Relaxed surfaces of PdTi5 (P4/mmm)

Miller indices refer to the conventional cell with roughly a = 3.1 Å, c = 9.9 Å. A slab's termination, or an adsorbate's site, needn't be the most stable one. Unless it was free, the lattice is the bulk crystal's, which may come from another functional.

A (103) slab (12 Pd and 60 Ti atoms), relaxed in r2SCAN+rVV10:
72
Lattice="6.2401 0 0 0 13.8159 0 0 0 26.2967" pbc="T T F"
Ti 1.56 0.089 7.274
Ti 4.68 0.089 7.274
Ti 0 2.479 7.312
Ti 3.12 2.479 7.312
Ti 1.56 4.941 7.422
Ti 4.68 4.941 7.422
Ti 0 7.387 7.613
Ti 3.12 7.387 7.613
Ti 1.56 9.659 7.605
Ti 4.68 9.659 7.605
Pd 0 11.831 7.764
Pd 3.12 11.831 7.764
Ti 0 0.615 9.43
Ti 3.12 0.615 9.43
Ti 1.56 2.969 9.483
Ti 4.68 2.969 9.483
Ti 0 5.343 9.58
Ti 3.12 5.343 9.58
Pd 0 9.791 9.833
Pd 3.12 9.791 9.833
Ti 1.56 12.052 9.85
Ti 4.68 12.052 9.85
Ti 1.56 7.59 9.865
Ti 4.68 7.59 9.865
Ti 1.56 0.495 11.769
Ti 4.68 0.495 11.769
Ti 0 2.87 11.909
Ti 3.12 2.87 11.909
Ti 1.56 5.234 11.954
Ti 4.68 5.234 11.954
Pd 0 7.489 12.108
Pd 3.12 7.489 12.108
Ti 1.56 9.743 12.097
Ti 4.68 9.743 12.097
Ti 0 12.012 12.236
Ti 3.12 12.012 12.236
Ti 0 0.823 14.061
Ti 3.12 0.823 14.061
Ti 1.56 3.091 14.199
Ti 4.68 3.091 14.199
Pd 0 5.346 14.189
Pd 3.12 5.346 14.189
Ti 1.56 7.601 14.343
Ti 4.68 7.601 14.343
Ti 0 9.965 14.388
Ti 3.12 9.965 14.388
Ti 1.56 12.34 14.527
Ti 4.68 12.34 14.527
Ti 1.56 0.783 16.447
Ti 4.68 0.783 16.447
Ti 1.56 5.245 16.432
Ti 4.68 5.245 16.432
Pd 0 3.044 16.464
Pd 3.12 3.044 16.464
Ti 0 7.492 16.717
Ti 3.12 7.492 16.717
Ti 1.56 9.865 16.814
Ti 4.68 9.865 16.814
Ti 0 12.22 16.867
Ti 3.12 12.22 16.867
Pd 0 1.004 18.532
Pd 3.12 1.004 18.532
Ti 1.56 3.176 18.692
Ti 4.68 3.176 18.692
Ti 0 5.448 18.684
Ti 3.12 5.448 18.684
Ti 1.56 7.894 18.875
Ti 4.68 7.894 18.875
Ti 0 10.356 18.984
Ti 3.12 10.356 18.984
Ti 1.56 12.746 19.023
Ti 4.68 12.746 19.023

A (110) slab (12 Pd and 60 Ti atoms), relaxed in r2SCAN+rVV10:
72
Lattice="4.4125 0 0 0 20.3238 0 0 0 25.7311" pbc="T T F"
Ti 2.206 1.548 7.329
Ti 2.206 5.081 7.346
Ti 2.206 8.614 7.329
Ti 2.206 11.71 7.329
Ti 2.206 15.243 7.346
Ti 2.206 18.776 7.329
Ti 0 3.243 7.446
Ti 0 6.919 7.446
Ti 0 13.405 7.446
Ti 0 17.081 7.446
Pd 0 0 7.523
Pd 0 10.162 7.523
Ti 2.206 3.27 9.399
Ti 0 5.081 9.449
Ti 2.206 6.892 9.399
Ti 2.206 13.431 9.399
Ti 0 15.243 9.449
Ti 2.206 17.054 9.399
Pd 2.206 0 9.59
Ti 0 1.608 9.584
Ti 0 8.554 9.584
Pd 2.206 10.162 9.59
Ti 0 11.769 9.584
Ti 0 18.716 9.584
Ti 2.206 5.081 11.628
Ti 2.206 15.243 11.628
Pd 0 0 11.787
Ti 2.206 1.656 11.758
Ti 0 3.39 11.796
Ti 0 6.772 11.796
Ti 2.206 8.505 11.758
Pd 0 10.162 11.787
Ti 2.206 11.818 11.758
Ti 0 13.552 11.796
Ti 0 16.934 11.796
Ti 2.206 18.667 11.758
Pd 2.206 0 13.944
Ti 2.206 3.39 13.935
Ti 2.206 6.772 13.935
Pd 2.206 10.162 13.944
Ti 2.206 13.552 13.935
Ti 2.206 16.934 13.935
Ti 0 1.656 13.973
Ti 0 8.505 13.973
Ti 0 11.818 13.973
Ti 0 18.667 13.973
Ti 0 5.081 14.103
Ti 0 15.243 14.103
Pd 0 0 16.141
Ti 2.206 1.608 16.147
Ti 2.206 8.554 16.147
Pd 0 10.162 16.141
Ti 2.206 11.769 16.147
Ti 2.206 18.716 16.147
Ti 0 3.27 16.332
Ti 2.206 5.081 16.282
Ti 0 6.892 16.332
Ti 0 13.431 16.332
Ti 2.206 15.243 16.282
Ti 0 17.054 16.332
Pd 2.206 0 18.208
Pd 2.206 10.162 18.208
Ti 2.206 3.243 18.285
Ti 2.206 6.919 18.285
Ti 2.206 13.405 18.285
Ti 2.206 17.081 18.285
Ti 0 1.548 18.402
Ti 0 5.081 18.386
Ti 0 8.614 18.402
Ti 0 11.71 18.402
Ti 0 15.243 18.386
Ti 0 18.776 18.402

A (001) slab (4 Pd and 20 Ti atoms, net moment 0.9 μB), relaxed in r2SCAN+rVV10 with the first 12 atoms held:
24
Lattice="4.4125 0 0 0 4.4125 0 0 0 33.258" pbc="T T F"
Ti 2.206 0 12.269
Ti 0 2.206 12.269
Ti 0 0 13.98
Ti 2.206 2.206 13.98
Ti 2.206 0 15.746
Ti 0 2.206 15.746
Ti 0 0 17.512
Ti 2.206 2.206 17.512
Ti 2.206 0 19.224
Ti 0 2.206 19.224
Pd 0 0 20.827
Pd 2.206 2.206 20.827
Ti 0 0 7.374
Ti 2.206 2.206 7.374
Ti 2.206 0 9.057
Ti 0 2.206 9.057
Pd 0 0 10.655
Pd 2.206 2.206 10.655
Ti 2.206 0 22.441
Ti 0 2.206 22.441
Ti 0 0 24.161
Ti 2.206 2.206 24.161
Ti 2.206 0 25.868
Ti 0 2.206 25.868

A (111) slab (12 Pd and 60 Ti atoms), relaxed in r2SCAN+rVV10:
72
Lattice="8.8249 0 0 -2.2062 10.3986 0 0 0 27.636" pbc="T T F"
Pd 0.009 10.179 7.545
Ti 4.611 0.902 7.784
Ti 8.635 0.881 7.786
Ti 2.2 2.629 8.099
Ti 6.63 2.788 8.155
Ti 0.055 4.6 8.386
Ti 4.361 4.559 8.383
Ti 6.597 6.345 8.866
Ti 2.229 6.394 8.851
Ti -0.009 7.99 9.152
Ti 4.421 8.071 9.155
Pd 2.194 9.504 9.622
Pd 6.63 9.501 9.633
Ti 2.207 0.666 9.883
Ti 6.619 0.696 9.872
Ti 4.409 2.35 10.024
Ti 0.005 2.359 10.015
Ti 2.216 4.089 10.389
Ti 6.608 4.099 10.472
Ti 0.008 5.82 10.801
Ti 4.406 5.85 10.774
Ti 2.21 7.439 11.331
Ti 6.616 7.427 11.334
Pd -0.001 9.027 11.698
Pd 4.414 9.025 11.708
Ti -0.001 0.259 12.034
Ti 4.414 0.256 12.036
Ti 2.214 1.916 12.423
Ti 6.611 1.906 12.434
Ti -0.007 3.554 12.624
Ti 4.419 3.577 12.629
Ti 2.195 5.207 13.079
Ti 6.63 5.218 13.098
Ti 0.003 6.922 13.438
Ti 4.41 6.909 13.44
Pd 2.206 8.526 13.818
Pd 6.619 8.526 13.818
Ti 0.003 10.144 14.196
Ti 4.409 10.131 14.198
Ti -0.012 1.436 14.538
Ti 4.423 1.447 14.557
Ti 2.199 3.077 15.006
Ti 6.626 3.1 15.012
Ti 0.008 4.748 15.202
Ti 4.405 4.738 15.212
Ti 2.204 6.398 15.6
Ti 6.62 6.395 15.602
Pd -0.001 8.028 15.928
Pd 4.413 8.026 15.938
Ti 2.202 9.614 16.305
Ti 6.622 9.626 16.302
Ti 6.611 0.834 16.835
Ti 2.213 0.805 16.862
Ti 0.01 2.555 17.164
Ti 4.403 2.565 17.247
Ti 2.21 4.304 17.612
Ti 6.613 4.295 17.622
Ti -0.001 5.957 17.764
Ti 4.412 5.988 17.753
Pd 2.218 7.549 18.013
Pd 6.607 7.552 18.003
Ti -0.009 8.981 18.481
Ti 4.422 9.062 18.485
Ti 0.022 0.309 18.77
Ti 4.39 0.26 18.785
Ti 2.258 2.095 19.253
Ti 6.564 2.055 19.251
Ti -0.011 3.866 19.481
Ti 4.419 4.025 19.537
Ti 6.809 5.773 19.85
Ti 2.007 5.754 19.852
Pd 4.403 6.873 20.091

A (104) slab (12 Pd and 60 Ti atoms), relaxed in r2SCAN+rVV10 with the first 28 atoms held:
72
Lattice="6.2401 0 0 3.1201 16.0942 0 0 0 26.1359" pbc="T T F"
Ti 4.68 13.254 10.906
Ti 7.8 13.254 10.906
Ti 3.12 15.578 11.29
Ti 6.24 15.578 11.29
Ti 1.56 1.775 11.632
Ti 4.68 1.775 11.632
Pd 3.12 3.997 11.891
Pd 6.24 3.997 11.891
Ti 1.56 6.219 12.149
Ti 4.68 6.219 12.149
Ti 3.12 8.509 12.492
Ti 6.24 8.509 12.492
Ti 4.68 10.834 12.876
Ti 7.8 10.834 12.876
Ti 3.12 13.159 13.26
Ti 6.24 13.159 13.26
Ti 4.68 15.449 13.602
Ti 7.8 15.449 13.602
Pd 3.12 1.577 13.861
Pd 6.24 1.577 13.861
Ti 1.56 3.799 14.119
Ti 4.68 3.799 14.119
Ti 3.12 6.09 14.462
Ti 6.24 6.09 14.462
Ti 4.68 8.415 14.846
Ti 7.8 8.415 14.846
Ti 3.12 10.739 15.23
Ti 6.24 10.739 15.23
Ti 3.088 4.195 7.506
Ti 6.208 4.195 7.506
Ti 1.584 6.479 7.685
Ti 4.704 6.479 7.685
Pd 3.122 8.684 8.126
Pd 6.242 8.684 8.126
Ti 4.687 10.873 8.194
Ti 7.807 10.873 8.194
Ti 3.119 13.228 8.682
Ti 6.239 13.228 8.682
Ti 4.678 15.619 8.98
Ti 7.798 15.619 8.98
Ti 3.131 1.886 9.359
Ti 6.251 1.886 9.359
Ti 1.557 4.168 9.717
Ti 4.677 4.168 9.717
Pd 3.126 6.343 9.899
Pd 6.246 6.343 9.899
Ti 4.682 8.594 10.195
Ti 7.802 8.594 10.195
Ti 3.123 10.927 10.455
Ti 6.243 10.927 10.455
Ti 4.68 13.066 15.541
Ti 7.8 13.066 15.541
Pd 3.121 15.314 15.839
Pd 6.241 15.314 15.839
Ti 1.56 1.422 16.092
Ti 4.68 1.422 16.092
Ti 3.121 3.692 16.427
Ti 6.241 3.692 16.427
Ti 1.56 6.048 16.746
Ti 4.68 6.048 16.746
Ti 3.115 8.461 17.114
Ti 6.235 8.461 17.114
Ti 4.679 10.789 17.518
Ti 7.799 10.789 17.518
Pd 3.119 12.968 17.604
Pd 6.239 12.968 17.604
Ti 4.681 15.189 18.047
Ti 7.801 15.189 18.047
Ti 3.119 1.454 18.33
Ti 6.239 1.454 18.33
Ti 1.564 3.814 18.612
Ti 4.684 3.814 18.612

A (102) slab (10 Pd and 50 Ti atoms, net moment 1.8 μB), relaxed in r2SCAN+rVV10 with the first 24 atoms held:
60
Lattice="6.2401 0 0 3.1201 11.9249 0 0 0 27.5886" pbc="T T F"
Pd 3.12 7.027 11.338
Pd 6.24 7.027 11.338
Ti 1.56 4.844 11.829
Ti 4.68 4.844 11.829
Ti 3.12 2.569 12.262
Ti 6.24 2.569 12.262
Ti 1.56 0.248 12.668
Ti 4.68 0.248 12.668
Ti 3.12 9.852 13.073
Ti 6.24 9.852 13.073
Ti 4.68 7.577 13.507
Ti 7.8 7.577 13.507
Pd 3.12 5.394 13.997
Pd 6.24 5.394 13.997
Ti 1.56 3.211 14.487
Ti 4.68 3.211 14.487
Ti 3.12 0.936 14.921
Ti 6.24 0.936 14.921
Ti 4.68 10.54 15.326
Ti 7.8 10.54 15.326
Ti 3.12 8.219 15.732
Ti 6.24 8.219 15.732
Ti 1.56 5.944 16.165
Ti 4.68 5.944 16.165
Ti 1.56 3.809 7.474
Ti 4.68 3.847 7.48
Ti 3.127 1.386 7.882
Ti 6.233 1.386 7.882
Ti 7.8 10.834 8.213
Ti 4.68 10.869 8.2
Pd 3.132 8.741 8.84
Pd 6.229 8.741 8.84
Ti 7.8 6.473 9.047
Ti 4.68 6.491 9.115
Ti 3.134 4.236 9.606
Ti 6.226 4.236 9.606
Ti 4.68 1.935 9.998
Ti 1.56 1.961 9.989
Ti 3.122 11.553 10.341
Ti 6.238 11.553 10.341
Ti 4.68 9.232 10.845
Ti 7.8 9.223 10.84
Pd 3.12 3.785 16.673
Pd 6.241 3.785 16.673
Ti 1.56 1.559 17.144
Ti 4.68 1.56 17.144
Ti 3.12 11.192 17.591
Ti 6.24 11.192 17.591
Ti 4.68 8.902 17.941
Ti 7.8 8.904 17.943
Ti 3.12 6.605 18.401
Ti 6.24 6.605 18.401
Ti 1.56 4.309 18.809
Ti 4.68 4.309 18.81
Pd 3.12 2.045 19.144
Pd 6.24 2.045 19.144
Ti 4.68 11.83 19.755
Ti 7.8 11.829 19.754
Ti 3.121 9.49 20.011
Ti 6.239 9.49 20.011

A (104) slab (12 Pd and 60 Ti atoms, net moment 0.8 μB), relaxed in r2SCAN+rVV10 with the first 28 atoms held:
72
Lattice="6.2401 0 0 3.1201 16.0942 0 0 0 26.2618" pbc="T T F"
Ti 1.56 6.614 11.032
Ti 4.68 6.614 11.032
Pd 3.12 8.836 11.29
Pd 6.24 8.836 11.29
Ti 4.68 11.058 11.548
Ti 7.8 11.058 11.548
Ti 3.12 13.348 11.891
Ti 6.24 13.348 11.891
Ti 4.68 15.673 12.275
Ti 7.8 15.673 12.275
Ti 3.12 1.904 12.659
Ti 6.24 1.904 12.659
Ti 1.56 4.194 13.002
Ti 4.68 4.194 13.002
Pd 3.12 6.416 13.26
Pd 6.24 6.416 13.26
Ti 4.68 8.638 13.518
Ti 7.8 8.638 13.518
Ti 3.12 10.929 13.861
Ti 6.24 10.929 13.861
Ti 4.68 13.254 14.245
Ti 7.8 13.254 14.245
Ti 3.12 15.578 14.629
Ti 6.24 15.578 14.629
Ti 1.56 1.775 14.972
Ti 4.68 1.775 14.972
Pd 3.12 3.997 15.23
Pd 6.24 3.997 15.23
Pd 3.13 13.515 7.564
Pd 6.232 13.515 7.565
Ti 4.68 15.643 7.572
Ti 7.802 15.632 7.555
Ti 3.118 1.855 7.916
Ti 6.244 1.857 7.919
Ti 1.561 4.27 8.375
Ti 4.68 4.26 8.387
Ti 3.114 6.634 8.779
Ti 6.246 6.634 8.779
Ti 4.68 8.954 9.078
Ti 7.8 8.987 9.097
Pd 3.128 11.19 9.428
Pd 6.232 11.189 9.427
Ti 4.68 13.395 9.6
Ti 7.8 13.382 9.592
Ti 3.105 15.754 9.817
Ti 6.256 15.754 9.815
Ti 1.562 2.051 10.129
Ti 4.679 2.027 10.192
Ti 3.114 4.36 10.645
Ti 6.247 4.36 10.644
Ti 1.56 6.194 15.474
Ti 4.68 6.199 15.466
Ti 3.113 8.445 15.873
Ti 6.247 8.445 15.873
Ti 4.68 10.742 16.349
Ti 7.8 10.789 16.353
Ti 3.124 13.175 16.598
Ti 6.236 13.175 16.598
Pd 3.113 1.639 17.039
Pd 6.248 1.639 17.039
Ti 4.68 15.533 16.975
Ti 7.8 15.546 16.965
Ti 4.68 3.838 17.424
Ti 1.56 3.873 17.447
Ti 3.127 6.192 17.725
Ti 6.233 6.192 17.725
Ti 4.68 8.579 18.115
Ti 7.8 8.575 18.141
Ti 3.172 11.018 18.566
Ti 6.187 11.018 18.566
Ti 7.8 13.273 18.795
Ti 4.68 13.379 18.813

A (101) slab (10 Pd and 50 Ti atoms, net moment 1.3 μB), relaxed in r2SCAN+rVV10 with the first 24 atoms held:
60
Lattice="6.2401 0 0 0 10.6301 0 0 0 29.6609" pbc="T T F"
Ti 1.56 3.483 12.342
Ti 4.68 3.483 12.342
Pd 0 8.799 12.342
Pd 3.12 8.799 12.342
Ti 0 1.338 13.315
Ti 3.12 1.338 13.315
Ti 1.56 6.808 13.363
Ti 4.68 6.808 13.363
Ti 1.56 9.873 14.304
Ti 4.68 9.873 14.304
Ti 0 4.714 14.352
Ti 3.12 4.714 14.352
Ti 1.56 2.568 15.325
Ti 4.68 2.568 15.325
Pd 0 7.883 15.325
Pd 3.12 7.883 15.325
Ti 0 0.422 16.298
Ti 3.12 0.422 16.298
Ti 1.56 5.892 16.346
Ti 4.68 5.892 16.346
Ti 0 3.798 17.335
Ti 3.12 3.798 17.335
Ti 1.56 8.958 17.287
Ti 4.68 8.958 17.287
Ti 3.192 3.323 7.579
Ti 6.168 3.323 7.579
Ti 4.68 0.994 8.351
Ti 1.56 1.188 8.391
Ti 0.007 6.663 8.418
Ti 3.113 6.663 8.418
Ti 1.56 4.431 9.323
Ti 4.68 4.675 9.412
Pd 0.033 9.767 9.394
Pd 3.087 9.767 9.394
Ti 3.166 2.314 10.268
Ti 6.194 2.314 10.268
Ti 1.56 7.723 10.389
Ti 4.68 7.718 10.366
Ti 1.56 0.178 11.276
Ti 4.68 0.162 11.266
Ti 0.034 5.633 11.411
Ti 3.086 5.633 11.411
Ti 1.56 1.59 18.237
Ti 4.68 1.611 18.247
Pd 0.007 7.016 18.356
Pd 3.113 7.016 18.356
Ti 1.56 4.974 19.338
Ti 4.68 4.965 19.314
Ti 0 10.179 19.321
Ti 3.12 10.179 19.321
Ti 3.127 2.699 20.202
Ti 6.233 2.699 20.202
Ti 4.68 8.053 20.35
Ti 1.56 8.091 20.416
Pd 3.145 5.834 21.171
Pd 6.215 5.834 21.171
Ti 1.56 0.597 21.354
Ti 4.68 0.601 21.368
Ti 1.56 3.746 22.066
Ti 4.68 3.78 22.081

A (104) slab (12 Pd and 60 Ti atoms, net moment 0.1 μB), relaxed in r2SCAN+rVV10:
72
Lattice="6.2401 0 0 3.1201 16.0942 0 0 0 26.5201" pbc="T T F"
Ti 1.566 1.99 7.59
Ti 4.686 1.984 7.584
Ti 3.13 4.349 7.798
Ti 6.248 4.395 7.824
Pd 3.126 15.961 7.796
Ti 1.582 6.871 8.277
Ti 4.682 6.863 8.277
Ti 3.133 9.286 8.816
Ti 6.249 9.288 8.816
Ti 4.675 11.594 9.212
Ti 7.797 11.593 9.211
Pd 3.118 13.763 9.642
Ti 3.123 2.292 9.741
Ti 6.234 2.274 9.69
Pd 6.236 13.786 9.699
Ti 4.718 15.966 9.792
Ti 7.758 15.965 9.787
Ti 1.566 4.625 10.018
Ti 4.673 4.625 10.022
Ti 3.122 6.984 10.496
Ti 6.244 6.976 10.479
Ti 4.682 9.178 11.07
Ti 7.801 9.178 11.068
Pd 3.119 11.344 11.419
Pd 6.238 11.33 11.428
Ti 4.681 13.536 11.772
Ti 7.796 13.534 11.767
Ti 1.528 1.987 12.01
Ti 4.712 1.992 12.019
Ti 3.115 15.775 12.158
Ti 6.242 15.796 12.184
Ti 3.117 4.297 12.449
Ti 6.247 4.3 12.449
Ti 1.558 6.608 12.823
Ti 4.684 6.606 12.822
Pd 3.12 8.835 13.26
Pd 6.24 8.837 13.26
Ti 4.676 11.065 13.698
Ti 7.802 11.063 13.697
Ti 3.113 13.371 14.071
Ti 6.243 13.374 14.071
Ti 3.119 1.876 14.336
Ti 6.246 1.896 14.362
Ti 4.649 15.679 14.501
Ti 7.833 15.684 14.511
Ti 4.68 4.135 14.748
Ti 1.564 4.138 14.753
Pd 3.122 6.342 15.092
Pd 6.241 6.327 15.101
Ti 4.678 8.493 15.45
Ti 7.8 8.493 15.452
Ti 3.117 10.695 16.041
Ti 6.238 10.687 16.024
Ti 4.688 13.046 16.498
Ti 7.794 13.046 16.502
Ti 1.602 1.706 16.733
Ti 4.642 1.706 16.728
Pd 3.124 3.885 16.821
Ti 3.126 15.397 16.83
Ti 6.237 15.379 16.779
Pd 6.242 3.909 16.878
Ti 1.564 6.078 17.309
Ti 4.685 6.077 17.309
Ti 3.111 8.384 17.704
Ti 6.227 8.386 17.704
Ti 4.678 10.809 18.243
Ti 7.778 10.801 18.243
Pd 6.235 1.711 18.724
Ti 3.112 13.277 18.696
Ti 6.23 13.322 18.722
Ti 4.674 15.687 18.936
Ti 7.794 15.681 18.93

A (111) slab (6 Pd and 30 Ti atoms, net moment 0.1 μB), relaxed in r2SCAN+rVV10 with the first 14 atoms held:
36
Lattice="4.4125 0 0 -2.2062 10.3986 0 0 0 27.2958" pbc="T T F"
Ti 2.206 7.427 11.322
Pd 0 8.994 11.662
Ti 0 0.163 12.002
Ti 2.206 1.835 12.365
Ti 0 3.561 12.74
Ti 2.206 5.287 13.115
Ti 0 6.959 13.478
Pd 2.206 8.526 13.818
Ti 0 10.093 14.158
Ti 0 1.367 14.521
Ti 2.206 3.093 14.896
Ti 0 4.819 15.271
Ti 2.206 6.491 15.634
Pd 0 8.058 15.974
Pd 0 10.119 7.523
Ti 0 1.027 7.745
Ti 2.206 2.724 8.201
Ti 0 4.529 8.428
Ti 2.206 6.307 8.866
Ti 0 7.932 9.167
Pd 2.206 9.45 9.493
Ti 2.206 0.617 9.873
Ti 0 2.321 10.126
Ti 2.206 4.083 10.51
Ti 0 5.794 10.855
Ti 2.206 9.637 16.301
Ti 2.206 0.846 16.788
Ti 0 2.568 17.129
Ti 2.206 4.318 17.547
Ti 0 6.025 17.818
Pd 2.206 7.601 18.037
Ti 0 9.077 18.494
Ti 0 0.334 18.748
Ti 2.206 2.088 19.208
Ti 0 3.913 19.441
Ti 2.206 5.691 19.792

A (102) slab (10 Pd and 50 Ti atoms, net moment 3.2 μB), relaxed in r2SCAN+rVV10:
60
Lattice="6.2401 0 0 3.1201 11.9249 0 0 0 27.994" pbc="T T F"
Ti 1.56 2.218 7.528
Ti 3.116 11.701 7.907
Ti 6.244 11.701 7.907
Ti 7.8 9.238 8.182
Ti 4.68 9.286 8.185
Pd 3.121 7.178 8.9
Pd 6.239 7.178 8.9
Ti 4.68 4.939 9.098
Ti 1.56 4.926 9.169
Ti 3.134 2.676 9.578
Ti 6.226 2.676 9.578
Ti 1.56 0.401 9.94
Ti 4.68 0.379 10.054
Ti 3.116 10.007 10.26
Ti 6.244 10.007 10.26
Ti 4.68 7.707 10.909
Ti 7.8 7.699 10.914
Pd 3.143 5.433 11.299
Pd 6.217 5.433 11.299
Ti 4.68 3.241 11.812
Ti 1.56 3.254 11.818
Ti 3.109 0.938 12.307
Ti 6.251 0.938 12.307
Ti 4.68 10.483 12.586
Ti 7.8 10.495 12.566
Ti 3.097 8.19 13.216
Ti 6.263 8.19 13.216
Ti 1.56 5.924 13.512
Ti 4.68 5.943 13.525
Pd 3.125 3.77 13.998
Pd 6.236 3.77 13.998
Ti 1.56 1.605 14.496
Ti 4.68 1.61 14.504
Ti 3.11 11.268 14.764
Ti 6.25 11.268 14.764
Ti 4.68 8.971 15.37
Ti 7.8 8.973 15.398
Ti 3.123 6.602 15.73
Ti 6.238 6.602 15.73
Ti 1.56 4.283 16.185
Ti 4.68 4.278 16.183
Pd 3.103 2.093 16.706
Pd 6.257 2.093 16.706
Ti 4.68 11.747 17.082
Ti 7.8 11.74 17.069
Ti 3.134 9.425 17.677
Ti 6.226 9.425 17.677
Ti 7.8 7.163 18.008
Ti 4.68 7.094 18.101
Ti 3.078 4.821 18.421
Ti 6.282 4.821 18.421
Ti 4.68 2.584 18.836
Ti 1.56 2.553 18.919
Pd 3.142 0.324 19.089
Pd 6.218 0.324 19.089
Ti 4.68 10.197 19.776
Ti 7.8 10.159 19.775
Ti 3.182 7.8 20.124
Ti 6.178 7.8 20.124
Ti 4.68 5.258 20.4

A (101) slab (10 Pd and 50 Ti atoms, net moment 1.4 μB), relaxed in r2SCAN+rVV10 with the first 20 atoms held:
60
Lattice="6.2401 0 0 0 10.6301 0 0 0 28.6402" pbc="T T F"
Ti 1.56 3.483 12.342
Ti 4.68 3.483 12.342
Pd 0 8.799 12.342
Pd 3.12 8.799 12.342
Ti 0 1.338 13.315
Ti 3.12 1.338 13.315
Ti 1.56 6.808 13.363
Ti 4.68 6.808 13.363
Ti 1.56 9.873 14.304
Ti 4.68 9.873 14.304
Ti 0 4.714 14.352
Ti 3.12 4.714 14.352
Ti 1.56 2.568 15.325
Ti 4.68 2.568 15.325
Pd 0 7.883 15.325
Pd 3.12 7.883 15.325
Ti 0 0.422 16.298
Ti 3.12 0.422 16.298
Ti 1.56 5.892 16.346
Ti 4.68 5.892 16.346
Ti 3.121 3.328 7.56
Ti 6.24 3.328 7.56
Ti 1.56 8.583 7.554
Ti 4.68 8.589 7.555
Ti 1.56 1.126 8.33
Ti 4.68 1.124 8.33
Ti 0 6.451 8.398
Ti 3.121 6.451 8.398
Pd 0.002 9.738 9.332
Pd 3.118 9.738 9.332
Ti 1.56 4.356 9.454
Ti 4.68 4.357 9.456
Ti 3.121 2.21 10.323
Ti 6.239 2.21 10.323
Ti 1.56 7.692 10.354
Ti 4.68 7.692 10.353
Ti 1.56 0.136 11.331
Ti 4.68 0.134 11.329
Ti 0.001 5.65 11.402
Ti 3.119 5.65 11.402
Ti 4.68 8.949 17.268
Ti 1.56 8.953 17.275
Ti 0.007 3.767 17.377
Ti 3.113 3.767 17.377
Pd 0.014 7.001 18.259
Pd 3.106 7.001 18.259
Ti 1.56 1.631 18.421
Ti 4.68 1.648 18.429
Ti 1.56 5.025 19.321
Ti 4.68 5.007 19.309
Ti 3.139 10.086 19.272
Ti 6.222 10.086 19.272
Ti 0.004 2.819 20.319
Ti 3.116 2.819 20.319
Ti 4.68 7.939 20.262
Ti 1.56 8 20.368
Ti 4.68 0.441 21.182
Ti 1.56 0.452 21.179
Pd 3.132 5.915 21.18
Pd 6.228 5.915 21.18
